Relaxed point defects in InZn2Al3Se8 (P-4)

Each is one defect in a periodic cell, named by the atoms that it adds and removes. Nearby atoms may have rearranged, and its site needn't be the most stable one. Unless it was free, the lattice is the bulk crystal's, which may come from another functional.

One interstitial Al atom (Al13In4Se32Zn8, charge +3), loosely relaxed in r2SCAN+rVV10:
57
Lattice="-11.2351 0 0 0 -11.2351 0 -5.6176 -5.6176 10.9158" pbc="T T T"
Zn -2.832 -8.384 0.034
In -5.653 -5.567 0.023
In -0.04 -5.586 0.022
Zn -2.866 -2.784 0.039
Se -9.834 -9.754 1.473
Se -7.091 -1.415 1.474
Se -4.114 -9.823 1.597
Se -7.173 -6.988 1.589
Se -1.529 -7.003 1.582
Se -9.741 -4.189 1.594
Se -4.154 -4.176 1.594
Se -1.565 -1.351 1.591
Al -5.595 -8.35 2.722
Al -11.321 -2.823 2.719
Al -8.463 -11.204 2.81
Al -11.331 -8.352 2.906
Al -5.59 -2.818 2.908
Se -4.151 -12.568 4.071
Se -12.785 -9.831 4.063
Se -9.79 -6.961 4.064
Se -4.207 -6.981 4.078
Se -12.723 -4.183 4.071
Se -7.14 -4.202 4.062
Se -9.864 -12.609 4.171
Se -7.065 -9.794 4.169
Al -14.06 -14.012 5.497
Al -2.868 -8.39 5.501
Zn -11.278 -5.578 5.48
Zn -5.655 -5.591 5.48
Al -8.372 -14.076 5.582
Zn -5.542 -11.318 5.601
Zn -11.392 -11.079 5.597
Al -8.556 -8.325 5.581
Se -12.649 -12.671 6.926
Se -9.888 -9.746 6.948
Se -4.275 -9.737 6.927
Se -12.653 -7.052 6.882
Se -7.036 -7.051 6.907
Se -9.889 -4.12 6.903
Se -4.272 -4.118 6.878
Se -7.033 -12.666 6.955
Al -14.081 -5.584 8.119
Al -14.079 -11.203 8.187
Al -8.463 -11.205 8.236
Al -8.469 -5.59 8.17
Se -12.68 -15.286 9.33
Se -15.483 -7.107 9.34
Se -7.068 -15.286 9.371
Se -15.498 -12.72 9.392
Se -9.877 -12.724 9.422
Se -12.668 -9.677 9.387
Se -7.06 -9.672 9.419
Se -9.876 -7.114 9.385
In -11.174 -16.693 10.817
Zn -13.965 -13.911 10.84
Zn -14.196 -8.491 10.843
In -5.759 -5.694 10.812

One interstitial In atom (Al12In5Se32Zn8, charge +3), relaxed in r2SCAN+rVV10:
57
Lattice="-11.2351 0 0 0 -11.2351 0 -5.6176 -5.6176 10.9158" pbc="T T T"
Zn -2.83 -8.388 0.017
In -5.63 -5.583 0.004
In -0.034 -5.596 -0.001
Zn -2.846 -2.809 0.027
Se -9.932 -9.649 1.358
Se -6.96 -1.548 1.362
Se -4.086 -9.834 1.589
Se -7.153 -6.98 1.579
Se -1.552 -6.976 1.562
Se -9.732 -4.221 1.581
Se -4.102 -4.231 1.581
Se -1.565 -1.367 1.583
Al -5.552 -8.329 2.698
Al -11.336 -2.871 2.696
In -8.449 -11.218 2.78
Al -11.357 -8.324 2.891
Al -5.537 -2.875 2.898
Se -4.124 -12.6 4.063
Se -12.774 -9.83 4.06
Se -9.787 -6.966 4.053
Se -4.175 -6.976 4.077
Se -12.729 -4.218 4.065
Se -7.114 -4.229 4.055
Se -9.954 -12.735 4.248
Se -6.94 -9.701 4.244
Al -14.044 -14.039 5.502
Al -2.849 -8.394 5.505
Zn -11.272 -5.596 5.48
Zn -5.63 -5.601 5.487
Zn -5.498 -11.343 5.6
Zn -11.4 -11.097 5.6
Al -8.537 -8.315 5.578
Al -8.354 -2.882 5.585
Se -12.636 -12.7 6.928
Se -7.015 -12.681 6.93
Se -9.878 -9.752 6.919
Se -4.259 -9.742 6.922
Se -12.627 -7.075 6.894
Se -7.005 -7.063 6.905
Se -9.889 -4.139 6.899
Se -4.265 -4.122 6.891
Al -14.064 -5.597 8.109
Al -8.451 -5.604 8.14
Al -14.065 -11.219 8.161
Al -8.45 -11.215 8.198
Se -12.672 -15.303 9.331
Se -15.462 -7.118 9.337
Se -7.076 -15.299 9.354
Se -15.486 -12.72 9.368
Se -9.86 -12.733 9.388
Se -12.652 -9.704 9.361
Se -7.051 -9.686 9.387
Se -9.836 -7.131 9.363
In -11.126 -16.701 10.791
Zn -13.946 -13.89 10.819
Zn -14.186 -8.536 10.819
In -5.777 -5.718 10.785

One interstitial In atom (Al12In5Se32Zn8, charge +1), loosely relaxed in r2SCAN+rVV10:
57
Lattice="-11.2351 0 0 0 -11.2351 0 -5.6176 -5.6176 10.9158" pbc="T T T"
Zn -2.813 -8.497 0.043
Zn -2.742 -2.848 -0.001
In -0.011 -0.045 0.02
In -11.2 -5.785 0.051
Se -6.725 -7.329 1.29
Se -9.939 -3.748 1.351
Se -7.088 -1.393 1.549
Se -4.008 -9.973 1.595
Se -9.729 -9.84 1.565
Se -1.592 -7.072 1.623
Se -4.071 -4.233 1.571
Se -1.622 -1.327 1.572
In -9.088 -6.307 1.998
Al -11.321 -8.516 2.798
Al -5.627 -2.855 2.756
Al -5.451 -8.582 2.884
Al -11.34 -2.629 2.872
Se -4.184 -12.677 4.05
Se -7.131 -4.317 3.978
Se -12.703 -4.215 4.047
Se -9.757 -12.582 4.101
Se -12.727 -9.936 4.117
Se -7.074 -9.887 4.062
Se -4.11 -7.045 4.091
Se -9.945 -7.211 4.39
Zn -5.632 -5.663 5.436
Al -8.434 -2.853 5.435
Zn -5.606 -11.289 5.475
Zn -11.21 -11.248 5.544
Al -14.029 -8.474 5.516
Al -2.831 -2.824 5.472
Al -8.328 -8.548 5.61
Zn -11.344 -5.525 5.591
Se -6.969 -12.792 6.839
Se -4.252 -4.19 6.839
Se -12.625 -12.739 6.885
Se -4.234 -9.82 6.897
Se -12.635 -7.113 6.926
Se -6.959 -7.101 6.918
Se -9.804 -4.182 6.894
Se -9.781 -9.862 6.979
Al -14.062 -11.302 8.142
Al -14.076 -5.635 8.119
Al -8.347 -11.358 8.171
Al -8.4 -5.654 8.18
Se -12.603 -15.418 9.312
Se -15.474 -12.849 9.268
Se -9.793 -12.848 9.343
Se -15.484 -7.118 9.322
Se -7.01 -15.364 9.39
Se -12.679 -9.777 9.382
Se -6.981 -9.848 9.419
Se -9.796 -7.19 9.368
Zn -14.089 -14.188 10.778
In -11.059 -11.166 10.789
Zn -13.944 -8.252 10.802
In -11.172 -5.643 10.899

One interstitial In atom (Al12In5Se32Zn8, charge +2, atomic moments summing to 0.7 μB), relaxed in r2SCAN+rVV10:
57
Lattice="-11.2351 0 0 0 -11.2351 0 -5.6176 -5.6176 10.9158" pbc="T T T"
Zn -2.831 -8.38 0.02
Zn -2.836 -2.82 0.026
Se -9.994 -9.548 1.325
Se -6.863 -1.676 1.271
Se -4.105 -9.811 1.589
Se -7.138 -6.979 1.572
Se -1.598 -6.93 1.569
Se -4.049 -4.282 1.582
Se -9.748 -4.21 1.568
Se -1.553 -1.389 1.585
In -8.428 -11.248 2.743
Al -5.544 -8.303 2.745
Al -11.351 -2.895 2.743
Al -11.375 -8.296 2.863
Al -5.513 -2.905 2.858
Se -4.139 -12.608 4.058
Se -12.769 -9.813 4.061
Se -9.798 -6.96 4.061
Se -4.13 -6.931 4.083
Se -12.776 -4.263 4.076
Se -7.111 -4.22 4.053
Se -10.022 -12.802 4.287
Se -6.893 -9.625 4.28
Al -14.059 -14.042 5.5
Al -2.844 -8.386 5.509
Zn -11.279 -5.601 5.493
Zn -5.633 -5.594 5.484
Zn -5.518 -11.306 5.572
Zn -11.39 -11.122 5.574
Al -8.501 -8.305 5.562
Al -8.401 -2.885 5.566
Se -12.655 -12.7 6.922
Se -7.036 -12.674 6.892
Se -9.863 -9.756 6.886
Se -4.244 -9.742 6.924
Se -12.638 -7.069 6.918
Se -7.004 -7.036 6.918
Se -9.886 -4.167 6.922
Se -4.262 -4.13 6.906
Al -14.069 -5.596 8.147
Al -14.073 -11.228 8.156
Al -8.451 -11.214 8.183
Al -8.438 -5.597 8.167
Se -12.65 -9.727 9.336
Se -12.665 -15.31 9.362
Se -7.071 -15.285 9.365
Se -15.495 -12.718 9.358
Se -9.862 -12.732 9.377
Se -7.043 -9.692 9.373
Se -15.479 -7.104 9.371
Se -9.813 -7.132 9.364
In -11.133 -16.738 10.815
Zn -13.969 -13.894 10.83
Zn -14.161 -8.54 10.811
In -5.758 -5.668 10.834
In -11.24 -11.192 10.913
In -5.658 -11.225 10.912

Se in place of one Zn atom (Al12In4Se33Zn7, charge +2), relaxed in r2SCAN+rVV10:
56
Lattice="-11.2351 0 0 0 -11.2351 0 -5.6176 -5.6176 10.9158" pbc="T T T"
Zn -8.4 -8.434 0.012
In -5.624 -5.608 0.019
In -0.004 -5.629 0
Zn -8.442 -2.8 0.005
Zn -2.821 -2.816 0.002
Se -9.711 -9.863 1.525
Se -4.099 -9.831 1.549
Se -1.515 -7.054 1.545
Se -1.519 -1.383 1.518
Se -7.123 -7.027 1.556
Se -9.725 -4.225 1.555
Se -4.097 -4.218 1.557
Se -7.127 -1.417 1.561
Al -11.17 -8.41 2.699
Al -11.288 -2.835 2.689
Al -5.62 -8.434 2.767
Al -5.602 -2.815 2.774
Se -9.667 -12.648 3.903
Se -4.156 -12.61 4.044
Se -12.768 -9.853 3.958
Se -7.097 -9.848 4.037
Se -9.786 -7.004 4.038
Se -4.139 -7.014 4.025
Se -12.7 -4.209 4.034
Se -7.071 -4.242 4.034
Zn -5.63 -11.233 5.441
Al -8.366 -8.36 5.413
Zn -11.247 -5.609 5.435
Al -2.881 -2.861 5.416
Se -11.22 -11.246 5.456
Al -2.858 -8.383 5.51
Zn -5.601 -5.632 5.453
Al -8.374 -2.863 5.489
Se -7.031 -12.665 6.863
Se -4.232 -9.793 6.865
Se -12.613 -7.08 6.86
Se -6.993 -7.068 6.879
Se -9.861 -4.154 6.852
Se -4.236 -4.173 6.883
Se -12.7 -12.794 6.97
Se -9.812 -9.626 6.982
Al -8.433 -5.608 8.136
Al -8.401 -11.25 8.218
Al -14.082 -11.184 8.221
Al -14.042 -5.635 8.152
Se -7.039 -15.322 9.341
Se -9.832 -7.148 9.344
Se -12.64 -15.35 9.363
Se -15.434 -12.76 9.38
Se -9.857 -12.737 9.366
Se -12.634 -9.701 9.38
Se -7.003 -9.707 9.376
Se -15.452 -7.145 9.357
Zn -8.443 -14.052 10.891
In -11.233 -5.633 10.91
In -5.625 -5.607 10.859

Se in place of one Zn atom (Al12In4Se33Zn7, charge +1, atomic moments summing to 0.6 μB), relaxed in r2SCAN+rVV10:
56
Lattice="-11.2351 0 0 0 -11.2351 0 -5.6176 -5.6176 10.9158" pbc="T T T"
Zn -8.43 -8.436 0.012
In -11.246 -5.634 0.024
In -5.621 -0.015 0.011
Se -9.749 -9.83 1.548
Se -4.106 -9.822 1.542
Se -7.126 -7.02 1.53
Se -4.103 -4.208 1.525
Se -7.138 -1.429 1.55
Se -1.52 -1.373 1.526
Se -1.539 -7.031 1.552
Se -9.725 -4.206 1.552
Al -11.291 -2.827 2.7
Al -11.258 -8.429 2.768
Al -5.615 -8.412 2.753
Al -5.615 -2.828 2.759
Se -9.63 -12.681 3.9
Se -4.178 -12.616 4.019
Se -12.762 -9.852 4.002
Se -7.093 -9.824 4.017
Se -9.796 -6.987 4.017
Se -4.149 -6.999 4.019
Se -7.052 -4.268 4.032
Se -12.708 -4.203 4.037
Zn -5.624 -11.213 5.427
Al -2.813 -8.403 5.441
Al -8.375 -8.341 5.397
Zn -11.244 -5.608 5.438
Al -2.91 -2.854 5.412
Zn -5.591 -5.648 5.455
Al -8.352 -2.871 5.466
Se -10.897 -11.583 5.747
Se -7.022 -12.653 6.846
Se -4.238 -9.761 6.84
Se -9.851 -4.142 6.846
Se -12.628 -7.063 6.853
Se -7.001 -7.055 6.873
Se -4.26 -4.181 6.879
Se -12.8 -12.873 7.003
Se -9.758 -9.589 6.963
Al -14.048 -5.626 8.148
Al -8.442 -5.604 8.139
Al -14.109 -11.196 8.17
Al -8.381 -11.194 8.185
Se -9.836 -12.698 9.34
Se -12.654 -9.709 9.34
Se -12.649 -15.363 9.389
Se -7.054 -15.317 9.352
Se -15.455 -12.743 9.387
Se -6.975 -9.696 9.392
Se -15.467 -7.13 9.356
Se -9.845 -7.135 9.35
In -5.625 -16.825 10.877
Zn -8.454 -14.024 10.893
In -11.252 -11.216 10.9
Zn -14.064 -8.42 10.892
Zn -8.426 -8.415 10.902

Se in place of one Al atom (Al11In4Se33Zn8, charge +1), relaxed in r2SCAN+rVV10:
56
Lattice="-11.2351 0 0 0 -11.2351 0 -5.6176 -5.6176 10.9158" pbc="T T T"
Zn -2.801 -8.422 0.023
Zn -8.42 -2.818 0.01
Zn -2.817 -2.81 0.012
Se -4.072 -9.858 1.55
Se -9.723 -9.823 1.534
Se -7.118 -7.043 1.536
Se -4.113 -4.221 1.546
Se -7.107 -1.411 1.545
Se -1.497 -1.416 1.541
Se -1.496 -6.998 1.552
Se -9.734 -4.233 1.556
Al -11.256 -8.45 2.733
Al -5.576 -8.428 2.721
Al -11.232 -2.81 2.775
Al -5.607 -2.82 2.779
Se -7.037 -9.99 3.87
Se -9.776 -12.617 4.043
Se -4.132 -12.641 4.037
Se -12.694 -9.838 4.043
Se -4.172 -7.016 4.045
Se -9.779 -6.921 3.962
Se -12.711 -4.233 4.024
Se -7.087 -4.226 4.043
Zn -11.277 -11.286 5.442
Zn -5.585 -11.268 5.443
Al -2.812 -8.424 5.448
Zn -5.588 -5.57 5.434
Al -8.429 -14.037 5.45
Se -8.416 -8.45 5.462
Zn -11.273 -5.582 5.472
Al -14.038 -2.822 5.461
Se -4.231 -9.781 6.848
Se -12.636 -12.716 6.882
Se -7.035 -12.667 6.856
Se -12.623 -7.08 6.857
Se -9.833 -4.165 6.859
Se -4.22 -4.152 6.876
Se -10.03 -9.829 7.002
Se -6.881 -6.989 6.99
Al -14.052 -11.238 8.135
Al -14.038 -5.62 8.14
Al -8.46 -11.272 8.181
Al -8.433 -5.572 8.191
Se -12.643 -15.342 9.358
Se -7.008 -15.312 9.379
Se -9.851 -12.788 9.39
Se -15.456 -12.74 9.358
Se -12.636 -9.723 9.353
Se -7.066 -9.725 9.351
Se -15.437 -7.131 9.369
Se -9.819 -7.122 9.366
Zn -14.047 -14.039 10.891
In -11.241 -11.234 10.909
In -5.624 -11.218 10.881
In -11.231 -5.609 10.9
In -5.616 -5.623 10.907

Se in place of one In atom (Al12In3Se33Zn8, charge +1), relaxed in r2SCAN+rVV10:
56
Lattice="-11.2351 0 0 0 -11.2351 0 -5.6176 -5.6176 10.9158" pbc="T T T"
Zn -2.814 -8.411 0.04
Zn -8.42 -2.821 0.006
Se -4.113 -9.839 1.541
Se -7.121 -7.036 1.547
Se -9.747 -4.19 1.546
Se -7.121 -1.398 1.523
Se -9.735 -9.8 1.554
Se -1.507 -7.012 1.556
Se -4.106 -4.208 1.552
Se -1.556 -1.393 1.568
Al -11.279 -8.412 2.815
Al -5.613 -8.436 2.779
Al -11.226 -2.802 2.808
Al -5.615 -2.795 2.765
Se -4.131 -12.603 4.018
Se -7.09 -9.863 4.026
Se -9.776 -7.021 4.05
Se -4.147 -7.007 4.03
Se -12.699 -4.229 4.05
Se -7.089 -4.217 4.016
Se -9.773 -12.603 4.052
Se -12.721 -9.85 4.061
Al -8.409 -14.032 5.441
Al -2.808 -14.03 5.448
Zn -5.62 -5.612 5.408
Zn -11.242 -11.233 5.471
Zn -5.609 -11.235 5.452
Al -8.427 -8.453 5.452
Al -2.824 -8.42 5.464
Zn -11.227 -5.611 5.469
Se -6.989 -7.09 6.832
Se -4.245 -4.144 6.837
Se -12.634 -12.694 6.875
Se -6.997 -12.714 6.884
Se -9.836 -9.789 6.877
Se -4.236 -9.768 6.889
Se -12.637 -7.069 6.879
Se -9.791 -4.16 6.876
Al -8.418 -11.244 8.15
Al -8.408 -5.67 8.115
Al -14.047 -5.573 8.101
Al -14.045 -11.233 8.15
Se -15.468 -7.138 9.309
Se -6.969 -15.369 9.389
Se -12.655 -15.327 9.352
Se -9.814 -12.769 9.371
Se -15.458 -12.741 9.367
Se -12.641 -9.721 9.37
Se -7.024 -9.717 9.365
Se -9.828 -7.128 9.358
Zn -14.029 -14.013 10.888
In -11.226 -11.241 10.913
In -5.621 -11.225 10.91
Zn -8.451 -8.447 10.894
Se -16.84 -5.638 10.912
In -11.24 -5.605 10.885

Se in place of one In atom (Al12In3Se33Zn8, charge +2, atomic moments summing to 0.7 μB), relaxed in r2SCAN+rVV10:
56
Lattice="-11.2351 0 0 0 -11.2351 0 -5.6176 -5.6176 10.9158" pbc="T T T"
In -0.001 -5.609 0.003
Zn -8.401 -2.829 0.022
Zn -2.826 -8.406 0.05
Se -9.736 -9.851 1.55
Se -4.115 -9.844 1.539
Se -7.138 -7.03 1.543
Se -9.742 -4.184 1.55
Se -7.119 -1.393 1.524
Se -1.498 -7.026 1.556
Se -4.097 -4.219 1.558
Se -1.528 -1.355 1.559
Al -11.294 -8.423 2.836
Al -5.623 -8.433 2.763
Al -11.194 -2.799 2.833
Al -5.616 -2.802 2.755
Se -4.116 -12.611 4.004
Se -7.114 -9.865 4.006
Se -9.773 -7.03 4.042
Se -4.155 -7.008 4.015
Se -12.696 -4.214 4.046
Se -7.088 -4.219 4.012
Se -9.762 -12.587 4.069
Se -12.73 -9.865 4.07
Zn -5.607 -11.23 5.437
Zn -5.622 -5.618 5.396
Al -8.403 -2.8 5.442
Al -14.04 -14.027 5.461
Zn -11.244 -11.224 5.488
Al -8.429 -8.452 5.459
Al -2.834 -8.415 5.452
Zn -11.228 -5.622 5.468
Se -6.973 -7.103 6.832
Se -4.268 -4.135 6.831
Se -12.633 -12.688 6.884
Se -6.985 -12.715 6.885
Se -9.836 -9.781 6.889
Se -4.241 -9.75 6.894
Se -12.65 -7.074 6.882
Se -9.793 -4.162 6.881
Al -8.408 -5.692 8.094
Al -14.053 -5.551 8.077
Al -14.052 -11.231 8.153
Al -8.413 -11.238 8.154
Se -12.661 -15.333 9.347
Se -15.499 -7.114 9.347
Se -6.946 -15.379 9.395
Se -9.81 -12.776 9.36
Se -15.464 -12.741 9.374
Se -12.643 -9.706 9.357
Se -7.019 -9.715 9.374
Se -9.817 -7.129 9.361
Zn -14.027 -14.013 10.878
In -11.227 -11.242 10.904
Zn -8.46 -8.46 10.895
In -11.239 -5.606 10.879
Se -5.613 -5.625 10.907

Zn in place of one Se atom (Al12In4Se31Zn9, charge +2), loosely relaxed in r2SCAN+rVV10:
56
Lattice="-11.2351 0 0 0 -11.2351 0 -5.6176 -5.6176 10.9158" pbc="T T T"
In -10.909 -10.915 0.452
Se -7.163 -1.392 1.416
Se -4.144 -9.837 1.523
Se -1.449 -7.113 1.511
Se -7.196 -7.006 1.477
Se -9.734 -4.195 1.545
Se -4.145 -4.104 1.511
Se -1.462 -1.341 1.529
Zn -8.853 -11.019 2.458
Al -5.656 -8.411 2.663
Al -11.322 -2.837 2.715
Al -5.646 -2.763 2.796
Al -11.332 -8.469 2.872
Se -4.181 -12.573 4.015
Se -12.785 -9.91 4.041
Se -7.182 -9.826 3.986
Se -9.796 -7.061 3.997
Se -4.223 -7.003 3.951
Se -12.72 -4.245 4.04
Se -7.125 -4.209 3.983
Se -9.873 -12.645 4.101
Al -2.89 -8.396 5.404
Zn -5.648 -5.609 5.392
Al -2.85 -2.808 5.418
Zn -5.651 -11.271 5.454
Zn -11.321 -11.184 5.534
Al -8.493 -8.392 5.506
Zn -11.26 -5.621 5.464
Al -8.382 -2.836 5.485
Se -4.316 -9.715 6.83
Se -12.7 -7.087 6.828
Se -6.982 -7.09 6.836
Se -4.281 -4.147 6.812
Se -12.689 -12.691 6.863
Se -7.028 -12.684 6.883
Se -9.87 -9.776 6.891
Se -9.77 -4.215 6.871
Al -14.116 -11.189 8.075
Al -14.136 -5.628 8.096
Al -8.449 -11.237 8.178
Al -8.3 -5.613 8.219
Se -12.592 -15.383 9.208
Se -15.505 -12.744 9.292
Se -12.716 -9.684 9.312
Se -9.807 -7.131 9.315
Se -9.871 -12.736 9.385
Se -7.029 -9.726 9.373
Se -6.906 -15.37 9.523
Se -15.572 -6.935 9.485
Zn -13.707 -13.749 10.5
Zn -14.204 -8.439 10.783
In -11.186 -5.582 10.806
Zn -8.435 -14.069 10.864
In -16.847 -11.224 10.907
In -11.248 -11.133 10.873
Zn -8.374 -8.338 10.891

Zn in place of one Se atom (Al12In4Se31Zn9, charge +4), loosely relaxed in r2SCAN+rVV10:
56
Lattice="-11.2351 0 0 0 -11.2351 0 -5.6176 -5.6176 10.9158" pbc="T T T"
Zn -2.877 -2.82 0.018
Se -1.564 -6.972 1.438
Se -7.007 -1.509 1.368
Se -7.182 -7.004 1.509
Se -4.097 -9.846 1.556
Se -9.716 -4.217 1.567
Se -4.097 -4.236 1.574
Se -1.539 -1.328 1.558
Al -5.587 -8.362 2.656
Al -11.29 -2.834 2.678
Al -5.555 -2.851 2.837
Zn -8.144 -11.53 3.047
Al -11.668 -8.003 3.173
Se -4.141 -12.571 4.006
Se -12.818 -9.83 4.035
Se -9.758 -6.956 3.977
Se -4.21 -6.974 4.017
Se -12.73 -4.192 4
Se -7.131 -4.202 4.01
Se -7.036 -9.735 4.115
Se -9.917 -12.636 4.151
Al -2.823 -14.01 5.434
Zn -5.655 -5.582 5.425
Zn -11.265 -5.543 5.427
Zn -5.545 -11.294 5.514
Al -8.541 -8.363 5.525
Al -2.938 -8.395 5.484
Al -8.394 -2.84 5.517
Zn -11.36 -11.076 5.557
Se -12.645 -7.065 6.799
Se -7.044 -7.041 6.842
Se -4.267 -4.113 6.824
Se -12.655 -12.661 6.86
Se -7.029 -12.663 6.872
Se -9.889 -9.732 6.912
Se -4.32 -9.734 6.906
Se -9.914 -4.103 6.854
Al -14.053 -5.567 8.022
Al -14.09 -11.201 8.108
Al -8.495 -5.583 8.073
Al -8.443 -11.205 8.167
Se -12.586 -15.343 9.23
Se -7.054 -15.286 9.283
Se -15.507 -12.75 9.305
Se -12.645 -9.705 9.309
Se -15.345 -7.141 9.303
Se -9.837 -7.13 9.332
Se -9.862 -12.728 9.353
Se -7.05 -9.668 9.375
Zn -13.682 -13.689 10.502
In -5.978 -5.999 10.465
In -11.149 -16.747 10.796
Zn -14.112 -8.559 10.845
Zn -8.489 -14.064 10.876
In -11.228 -11.171 10.885
In -5.598 -11.182 10.866

Zn in place of one Se atom (Al12In4Se31Zn9, charge -2), relaxed in r2SCAN+rVV10:
56
Lattice="-11.2351 0 0 0 -11.2351 0 -5.6176 -5.6176 10.9158" pbc="T T T"
In -11.22 -5.75 0.038
In -5.622 -5.54 0.025
Zn -2.697 -2.714 0.011
Zn -8.327 -8.939 0.109
In -10.915 -10.463 0.223
Se -1.363 -1.314 1.421
Se -4.154 -9.839 1.518
Se -7.104 -7.036 1.479
Se -9.756 -4.21 1.537
Se -4.084 -4.131 1.542
Se -7.137 -1.411 1.506
Se -1.419 -7.212 1.589
Zn -8.986 -9.878 2.226
Al -5.617 -8.385 2.727
Al -11.291 -2.764 2.688
Al -11.152 -8.833 2.791
Al -5.624 -2.784 2.768
Se -9.814 -12.615 4.028
Se -9.905 -7.047 4.048
Se -12.739 -4.191 4.002
Se -7.097 -4.22 4.009
Se -4.182 -12.601 4.057
Se -12.868 -9.935 4.117
Se -7.036 -9.793 4.111
Se -4.169 -7.022 4.071
Zn -11.303 -11.244 5.449
Al -8.508 -8.375 5.44
Zn -11.304 -5.606 5.404
Zn -5.653 -5.623 5.447
Al -8.451 -2.812 5.422
Al -2.835 -2.812 5.446
Zn -5.597 -11.245 5.531
Al -2.871 -8.468 5.511
Se -9.851 -9.811 6.846
Se -12.664 -7.092 6.837
Se -9.887 -4.158 6.788
Se -4.227 -4.186 6.844
Se -12.67 -12.707 6.884
Se -7.045 -12.701 6.851
Se -7.064 -7.072 6.855
Se -4.273 -9.782 6.985
Al -8.483 -5.597 8.125
Al -14.069 -11.271 8.224
Al -8.44 -11.245 8.16
Al -14.063 -5.669 8.158
Se -12.52 -15.369 9.165
Se -7.141 -15.306 9.248
Se -9.861 -12.703 9.401
Se -7.009 -9.804 9.414
Se -12.689 -9.686 9.384
Se -9.822 -7.166 9.356
Se -15.328 -12.84 9.487
Se -15.549 -6.943 9.456
In -11.259 -5.615 10.843
Zn -8.411 -14.068 10.883
Zn -14.191 -8.366 10.851

Zn in place of one Se atom (Al12In4Se31Zn9, charge -4), loosely relaxed in r2SCAN+rVV10:
56
Lattice="-11.2351 0 0 0 -11.2351 0 -5.6176 -5.6176 10.9158" pbc="T T T"
In -5.651 -5.536 0.008
In -11.189 -5.826 0.061
In -10.903 -10.53 0.181
Zn -8.196 -9.041 0.153
In -5.301 -0.559 0.406
Se -1.433 -1.351 1.351
Se -7.148 -6.981 1.488
Se -9.825 -4.216 1.546
Se -4.147 -4.114 1.498
Se -4.135 -9.646 1.57
Se -1.376 -7.277 1.591
Se -7.75 -1.26 1.66
Zn -8.982 -10.078 2.177
Al -5.686 -2.433 2.45
Al -5.61 -8.273 2.734
Al -11.356 -2.752 2.668
Al -11.089 -8.921 2.783
Se -6.967 -4.052 3.925
Se -9.899 -7.058 4.021
Se -12.793 -4.168 4.01
Se -9.954 -12.639 4.126
Se -4.177 -12.555 4.059
Se -7.017 -9.73 4.102
Se -4.152 -6.94 4.092
Se -12.844 -9.929 4.162
Al -8.484 -8.334 5.442
Zn -11.305 -5.595 5.362
Zn -5.609 -5.468 5.415
Al -8.439 -2.822 5.355
Al -2.863 -13.998 5.475
Zn -5.602 -11.224 5.502
Al -2.876 -8.432 5.498
Zn -11.352 -11.25 5.554
Se -9.858 -4.168 6.738
Se -7.056 -12.696 6.809
Se -9.816 -9.809 6.834
Se -12.642 -7.085 6.809
Se -7.005 -6.986 6.763
Se -4.149 -4.166 6.917
Se -12.689 -12.716 6.974
Se -4.272 -9.773 6.967
Al -8.424 -11.254 8.142
Al -8.465 -5.612 8.093
Al -13.945 -5.656 8.243
Al -14.098 -11.25 8.254
Se -9.736 -7.282 9.126
Se -7.162 -15.296 9.247
Se -15.601 -6.961 9.309
Se -12.302 -15.681 9.434
Se -9.877 -12.686 9.367
Se -6.949 -9.881 9.398
Se -12.758 -9.639 9.43
Se -15.28 -12.873 9.501
Zn -8.349 -8.4 10.818
Zn -8.437 -14.042 10.871
Zn -14.341 -8.298 10.866

Zn in place of one Se atom (Al12In4Se31Zn9, charge +1, atomic moments summing to 0.5 μB), relaxed in r2SCAN+rVV10:
56
Lattice="-11.2351 0 0 0 -11.2351 0 -5.6176 -5.6176 10.9158" pbc="T T T"
In -10.853 -10.706 0.669
Se -7.041 -1.507 1.393
Se -4.13 -9.808 1.501
Se -7.174 -7.002 1.493
Se -1.626 -6.956 1.52
Se -9.743 -4.196 1.53
Se -4.076 -4.152 1.51
Se -1.414 -1.318 1.539
Zn -8.724 -11.163 2.409
Al -11.428 -8.54 2.606
Al -5.643 -8.422 2.681
Al -11.304 -2.827 2.726
Al -5.571 -2.821 2.809
Se -9.894 -7.14 3.902
Se -4.163 -12.58 4.029
Se -12.827 -9.879 4.038
Se -7.153 -9.842 3.99
Se -4.229 -7.015 3.995
Se -7.107 -4.221 3.99
Se -9.853 -12.67 4.134
Se -12.707 -4.236 4.057
Al -8.534 -8.387 5.427
Al -2.887 -8.412 5.436
Zn -11.247 -5.683 5.42
Zn -5.657 -5.616 5.419
Al -2.834 -2.807 5.432
Zn -5.648 -11.272 5.462
Zn -11.344 -11.159 5.487
Al -8.385 -2.86 5.497
Se -7.031 -7.101 6.804
Se -9.782 -4.254 6.846
Se -4.274 -4.142 6.821
Se -12.686 -12.673 6.865
Se -7.033 -12.69 6.887
Se -9.879 -9.767 6.854
Se -4.325 -9.728 6.862
Se -12.716 -7.075 6.853
Al -14.123 -11.2 8.099
Al -8.456 -11.213 8.15
Al -14.146 -5.618 8.134
Al -8.311 -5.614 8.226
Se -12.574 -15.377 9.228
Se -15.505 -12.757 9.33
Se -9.898 -12.712 9.332
Se -12.738 -9.682 9.33
Se -7.024 -9.708 9.343
Se -9.796 -7.155 9.325
Se -6.939 -15.388 9.524
Se -15.596 -6.806 9.588
Zn -13.706 -13.77 10.541
Zn -8.427 -14.011 10.82
Zn -14.242 -8.403 10.776
In -11.159 -5.593 10.813
In -5.66 -11.227 10.914
In -11.237 -11.126 10.87
Zn -8.326 -8.316 10.908
